Relaxed crystal structures

Sr6CaH12 (R-3), relaxed in r2SCAN:
{"group": "R-3", "cell": {"a": 10.83, "c": 10.097}, "sites": [["Sr", "18f", 0.0518, 0.2491, 0.6574], ["Ca", "3a", 0, 0, 0], ["H", "18f", 0.044, 0.239, 0.4099], ["H", "18f", 0.0451, 0.2162, 0.9056]]}
